Relaxed structures from a DFT study of these cases:
- the reaction tBuCOOH → O2CtBu* + H* (by O-H scission, opening one of the surface's Si-O bonds; tBuCOOH = pivalic acid) on amorphous SiO2 with 4.1 OH per nm²
- the reaction OH* + tBuCOOH → O2CtBu* + H2O (tBuCOOH = pivalic acid) on amorphous SiO2 with 4.1 OH per nm²
- pivalic acid adsorbed on amorphous SiO2 with 4.1 OH per nm²

They can include metastable forms and reference structures, such as a clean host or a free molecule. Learned potentials proposed many of the starting structures, and made any amorphous part.

A slab (C5H20O61Si29), relaxed in r2SCAN+rVV10 with the first 34 atoms held:
115
Lattice="12.0481 0 0 -0.1842 12.0409 0 0 0 30" pbc="T T F"
H 6.495 8.504 6
H 1.397 2.37 6.221
H 5.891 4.253 6.189
H 11.44 11.547 6.236
O 0.269 11.59 6.618
O 0.771 2.226 6.933
O 8.161 3.645 7.092
H 10.634 4.226 7.212
Si 6.606 3.958 7.436
Si 6.571 8.685 7.449
Si 0.771 0.764 7.654
O 7.192 10.182 7.744
H 2.94 4.14 7.884
Si 9.444 3.98 8.027
O 5.941 2.668 8.148
O 7.549 7.546 8.092
O 5.076 8.57 8.086
O 2.237 0.405 8.21
O 6.488 5.182 8.481
O 9.145 0.083 8.704
O 11.695 0.874 8.784
O 9.067 5.368 8.81
O 3.884 10.753 8.875
O 9.703 2.679 8.951
Si 7.654 6.183 8.968
Si 7.948 10.878 9
Si 3.326 0.06 9.346
Si 10.2 1.178 9.301
Si 4.285 9.267 9.312
O 8.806 9.659 9.647
O 2.968 8.441 9.835
O 6.863 11.426 10.101
O 5.329 9.28 10.562
O 2.308 11.819 10.685
Si 3.016 4.295 9.331
O 3.003 5.89 9.465
O 4.469 1.166 9.659
Si 5.365 2.515 9.668
O 4.388 3.751 9.987
O 1.813 3.583 10.158
O 7.321 6.414 10.536
Si 2.846 7.021 10.576
O 6.528 2.616 10.808
O 10.348 1.095 10.901
Si 9.198 9.473 11.218
O 1.403 6.783 11.285
O 11.73 3.279 11.546
O 10.679 9.991 11.528
O 4.131 7.03 11.578
Si 1.3 3.304 11.67
O 9 7.957 11.711
Si 7.105 11.493 11.704
O 9.038 3.185 11.766
Si 10.448 2.37 11.9
Si 4.962 8.401 11.912
O 7.968 0.862 12.048
Si 7.608 2.436 12.008
Si 7.656 7.08 11.963
Si 2.006 0.27 12.144
O 8.171 10.358 12.102
O 1.943 1.909 12.229
O 0.325 11.781 12.356
O 6.409 7.994 12.488
O 1.689 4.565 12.65
O 5.86 11.334 12.723
Si 1.173 6.116 12.752
Si 11.43 10.579 12.838
O 3.983 9.257 12.858
O 7.941 6.048 13.169
O 2.778 11.608 13.249
O 10.713 1.833 13.394
O 11.713 6.125 13.371
O 0.231 9.318 13.386
O 7.129 2.774 13.516
O 1.958 7.163 13.723
O 10.331 11.237 13.874
Si 3.372 10.273 13.965
Si 10.264 0.703 14.449
Si 1.181 8.455 14.382
Si 5.949 11.29 14.374
H 8.008 10.403 14.46
Si 8.239 6.464 14.726
O 9.704 7.189 14.75
O 6.22 0.744 14.943
O 8.743 0.99 14.851
Si 7.361 1.882 14.88
H 2.205 2.527 14.931
Si 11.197 6.617 14.854
O 2.322 9.458 14.892
O 7.135 10.28 14.852
O 4.573 10.694 14.944
H 7.024 8.339 15.13
H 0.608 3.218 15.216
O 0.753 11.813 15.343
O 7.111 7.403 15.365
O 0.161 7.756 15.44
O 8.353 5.113 15.628
C 1.52 2.868 15.71
O 11.164 0.998 15.8
C 0.441 0.713 15.907
O 11.099 5.351 15.884
H 9.252 4.949 15.956
H 7.513 3.729 16.069
H 11.891 4.875 16.145
O 7.245 2.795 16.181
H 1.999 3.7 16.234
H 3.118 0.746 16.385
C 1.212 1.739 16.716
C 2.518 1.123 17.213
H 11.514 2.765 17.529
H 3.099 1.878 17.745
H 2.325 0.294 17.895
C 0.381 2.285 17.877
H 0.974 3.016 18.43
H 0.097 1.491 18.57

A slab (C5H20O61Si29), relaxed in r2SCAN+rVV10 with the first 34 atoms held:
115
Lattice="12.0481 0 0 -0.1842 12.0409 0 0 0 30" pbc="T T F"
H 6.495 8.504 6
H 1.397 2.37 6.221
H 5.891 4.253 6.189
H 11.44 11.547 6.236
O 0.269 11.59 6.618
O 0.771 2.226 6.933
O 8.161 3.645 7.092
H 10.634 4.226 7.212
Si 6.606 3.958 7.436
Si 6.571 8.685 7.449
Si 0.771 0.764 7.654
O 7.192 10.182 7.744
H 2.94 4.14 7.884
Si 9.444 3.98 8.027
O 5.941 2.668 8.148
O 7.549 7.546 8.092
O 5.076 8.57 8.086
O 2.237 0.405 8.21
O 6.488 5.182 8.481
O 9.145 0.083 8.704
O 11.695 0.874 8.784
O 9.067 5.368 8.81
O 3.884 10.753 8.875
O 9.703 2.679 8.951
Si 7.654 6.183 8.968
Si 7.948 10.878 9
Si 3.326 0.06 9.346
Si 10.2 1.178 9.301
Si 4.285 9.267 9.312
O 8.806 9.659 9.647
O 2.968 8.441 9.835
O 6.863 11.426 10.101
O 5.329 9.28 10.562
O 2.308 11.819 10.685
Si 3.016 4.293 9.331
O 3.011 5.89 9.456
O 4.472 1.165 9.658
Si 5.366 2.514 9.668
O 4.387 3.748 9.988
O 1.812 3.592 10.165
O 7.318 6.412 10.536
Si 2.852 7.019 10.569
O 6.533 2.621 10.804
O 10.346 1.095 10.903
Si 9.193 9.469 11.218
O 1.408 6.778 11.276
O 10.676 9.982 11.521
O 11.731 3.274 11.554
O 4.135 7.026 11.573
Si 1.3 3.303 11.676
O 8.996 7.954 11.712
Si 7.102 11.49 11.705
O 9.043 3.178 11.788
Si 10.453 2.362 11.914
Si 4.96 8.4 11.912
O 7.962 0.86 12.043
Si 7.606 2.434 12.009
Si 7.652 7.077 11.964
Si 2.002 0.27 12.143
O 8.17 10.357 12.104
O 1.943 1.908 12.23
O 0.318 11.774 12.317
O 6.407 7.993 12.49
O 1.683 4.565 12.658
Si 1.174 6.118 12.743
O 5.858 11.327 12.724
Si 11.433 10.578 12.82
O 3.977 9.245 12.863
O 7.936 6.045 13.17
O 2.775 11.596 13.236
O 11.708 6.141 13.347
O 10.731 1.823 13.41
O 0.234 9.321 13.378
O 7.113 2.767 13.514
O 1.957 7.164 13.718
O 10.346 11.223 13.875
Si 3.365 10.271 13.962
Si 10.261 0.687 14.448
Si 1.177 8.453 14.374
Si 5.94 11.283 14.376
H 7.996 10.395 14.459
Si 8.232 6.458 14.727
O 8.727 0.966 14.811
Si 11.193 6.61 14.834
O 9.699 7.181 14.753
O 6.209 0.736 14.947
Si 7.355 1.868 14.871
O 2.304 9.469 14.896
O 7.125 10.272 14.856
O 4.565 10.684 14.944
H 7.013 8.33 15.128
O 0.959 0.024 15.19
O 7.107 7.396 15.37
O 0.151 7.752 15.428
O 8.345 5.107 15.63
O 11.107 5.325 15.841
O 11.076 0.927 15.871
H 9.251 4.928 15.93
C 0.337 0.624 16.033
H 11.883 4.795 16.037
H 7.519 3.713 16.064
O 7.271 2.774 16.179
H 1.335 3.093 16.52
H 2.962 1.124 16.629
C 0.906 1.124 17.344
H 11.783 2.959 17.312
C 2.37 0.706 17.444
C 0.783 2.657 17.359
H 2.287 11.662 17.401
H 1.215 3.046 18.283
H 11.092 0.827 18.441
H 2.787 1.056 18.39
C 0.089 0.528 18.499
H -0.042 11.479 18.491
H 0.502 0.879 19.447
